Relaxed surfaces of TeInSn (R-3m)

Miller indices refer to the conventional cell with roughly a = 4.5 Å, c = 37.3 Å. A slab's termination, or an adsorbate's site, needn't be the most stable one. Unless it was free, the lattice is the bulk crystal's, which may come from another functional.

A (0001) slab (2 In, 2 Sn and 2 Te atoms), relaxed in r2SCAN:
6
Lattice="4.4794 0 0 -2.2397 3.8793 0 0 0 23.5555" pbc="T T F"
Te 0 0 7.179
In 2.24 1.293 8.466
Sn 2.24 1.293 11.268
Sn 0 2.586 12.288
In 0 2.586 15.089
Te 0 0 16.377
